Relaxed structures: In0.5Ga0.5Sb/In0.25Al0.75As0.25Sb0.75 on In0.25Al0.75Sb(001)

Each layer is strained to the substrate's lattice, and an alloy is one quasirandom cell.

A superlattice of the two layers (Al17As8Ga12In19Sb40), relaxed in r2SCAN:
96
Lattice="8.8459 0 0 0 8.8459 0 0 0 37.1402" pbc="T T T"
Ga 4.486 4.447 0.636
Ga 4.443 8.812 0.621
Ga 8.79 4.457 0.795
In 0.011 8.805 0.814
Sb 2.252 4.42 2.126
Sb 2.38 0.002 2.278
Sb 6.595 4.51 2.283
Sb 6.495 8.744 2.331
In 6.569 2.225 3.918
In 2.292 2.265 3.913
In 2.278 6.582 3.905
Ga 6.557 6.605 3.899
Sb 8.739 6.632 5.409
Sb 0.009 2.203 5.533
Sb 4.524 6.533 5.591
Sb 4.429 2.315 5.713
Ga 4.465 4.464 7.242
In 8.811 4.46 7.188
In 4.456 8.809 7.236
In 8.806 8.799 7.193
Sb 2.305 4.528 8.77
Sb 6.547 4.427 8.878
Sb 2.2 8.738 8.871
Sb 6.64 0.002 8.98
In 2.246 2.238 10.412
Ga 6.6 2.246 10.431
Ga 2.248 6.604 10.42
Ga 6.606 6.606 10.424
Sb 0.002 6.543 11.863
Sb 8.749 2.309 11.96
Sb 4.43 6.64 11.984
Sb 4.522 2.201 12.08
Ga 4.443 4.452 13.522
Ga 8.822 4.46 13.488
In 8.796 8.816 13.516
Ga 4.478 8.813 13.571
Sb 2.194 4.429 14.965
Sb 6.648 4.521 15.028
Sb 2.287 0.006 15.056
Sb 6.566 8.751 15.23
In 2.205 2.24 16.722
In 6.642 2.296 16.739
Ga 6.633 6.549 16.725
In 2.203 6.618 16.72
Sb 4.515 6.521 18.303
Sb 8.743 6.551 18.345
Sb 4.414 2.335 18.418
Sb 0.007 2.31 18.466
In 4.541 8.819 19.903
Al 0.079 4.472 20.026
Al 4.341 4.468 19.984
In 8.697 8.818 20.02
As 2.246 4.55 21.378
Sb 6.597 4.422 21.463
Sb 2.245 8.738 21.48
As 6.562 0.004 21.62
Al 6.509 2.139 22.942
In 2.309 2.32 22.897
Al 2.331 6.523 22.931
Al 6.509 6.705 22.916
As 4.438 6.617 24.34
Sb 8.829 6.624 24.304
As 4.507 2.214 24.428
Sb 8.76 2.211 24.401
Al 4.47 4.437 25.692
Al 4.442 8.82 25.703
Al 8.808 4.448 25.839
Al 8.833 8.811 25.848
Sb 2.246 4.496 27.215
Sb 2.247 8.762 27.249
Sb 6.602 4.431 27.315
Sb 6.605 8.839 27.356
Al 2.225 6.624 28.838
In 2.217 2.21 28.855
Al 6.623 2.252 28.867
Al 6.623 6.599 28.857
Sb 4.424 6.559 30.355
Sb 8.843 6.559 30.37
Sb 4.501 2.296 30.459
Sb 8.765 2.298 30.479
Al 4.343 4.461 31.987
In 4.529 8.819 32.009
Al 0.079 4.465 32.051
In 8.714 8.818 32.07
As 2.259 4.516 33.385
Sb 6.586 4.441 33.477
Sb 2.231 8.764 33.582
As 6.584 8.832 33.685
Al 2.348 6.487 34.945
Al 6.507 2.157 34.962
In 2.325 2.35 34.988
Al 6.51 6.687 34.978
Sb 0.011 6.532 36.316
Sb 8.738 2.303 36.427
As 4.426 6.605 36.378
As 4.538 2.224 36.481
